Relaxed point defects in SrLa3Cr2Ru2O12 (P1)

Each is one defect in a periodic cell, named by the atoms that it adds and removes. Nearby atoms may have rearranged, and its site needn't be the most stable one. Unless it was free, the lattice is the bulk crystal's, which may come from another functional.

One O vacancy (Cr8La12O47Ru8Sr4, net moment 12 μB), relaxed in r2SCAN:
79
Lattice="5.4825 5.5085 -7.8402 5.5082 5.4979 7.8412 11.0874 -0.0875 -0.0011" pbc="T T T"
O 13.456 5.444 -5.856
La 11.09 5.519 -5.933
La 16.541 5.588 -5.95
O 7.875 5.568 -5.837
O 15.427 4.295 -4.226
O 9.859 4.402 -4.217
O 15.029 6.977 -4.15
Ru 10.871 8.109 -3.965
Ru 5.519 2.741 -3.934
Ru 11.058 2.701 -3.931
Cr 13.83 5.429 -3.932
Cr 8.25 5.471 -3.923
O 12.684 3.87 -3.653
O 7.069 3.931 -3.597
O 12.221 6.592 -3.647
O 6.776 6.74 -3.542
La 2.687 2.556 -1.973
La 11.052 5.265 -1.97
O 8.665 5.531 -2
O 14.198 5.467 -1.995
La 13.726 8.049 -1.99
O 10.614 8.211 -2.005
La 8.254 2.492 -1.928
O 10.672 2.801 -1.938
O 5.102 2.854 -1.927
La 5.511 5.333 -1.93
La 8.162 8.099 -1.857
O 16.147 8.304 -1.939
O 12.224 1.116 -0.374
O 12.199 6.666 -0.361
O 6.655 1.154 -0.32
O 12.644 3.845 -0.283
O 7.077 3.855 -0.266
O 17.704 6.629 -0.326
O 12.567 9.405 -0.313
O 18.079 9.359 -0.257
Ru 2.763 -0.014 0.005
Cr 5.491 2.714 0.013
Cr 11.059 2.686 0.006
Ru 13.815 5.436 0.006
Ru 8.273 5.476 0.006
Cr 11.012 8.219 -0.004
Cr 16.524 8.182 0.009
O 9.496 1.549 0.19
O 3.935 1.559 0.179
O 14.992 7.005 0.218
O 9.445 7.092 0.211
O 9.919 9.834 0.209
O 4.396 4.343 0.301
O 9.965 4.298 0.272
O 15.392 9.776 0.279
O 11.435 2.528 1.923
Sr 13.869 2.826 1.935
La 11.015 5.635 1.927
O 11.393 8.114 1.908
O 16.899 8.086 1.924
O 5.722 2.56 1.969
Sr 8.295 2.87 1.967
O 13.399 5.42 1.986
O 7.866 5.468 1.984
La 16.568 5.616 1.979
Sr 19.379 8.326 1.967
Sr 13.846 8.38 1.971
O 15.38 4.228 3.639
O 9.879 4.301 3.602
O 9.51 7.017 3.683
O 14.981 6.968 3.701
Ru 11.077 2.679 3.904
Cr 13.812 5.414 3.897
Cr 8.298 5.467 3.903
O 12.608 3.883 4.204
O 6.733 6.653 4.239
O 7.167 3.956 4.252
O 12.268 6.631 4.272
La 5.545 5.29 5.827
O 14.202 5.4 5.842
La 11.054 5.29 5.885
O 8.679 5.51 5.852
Ru 13.838 5.434 7.834
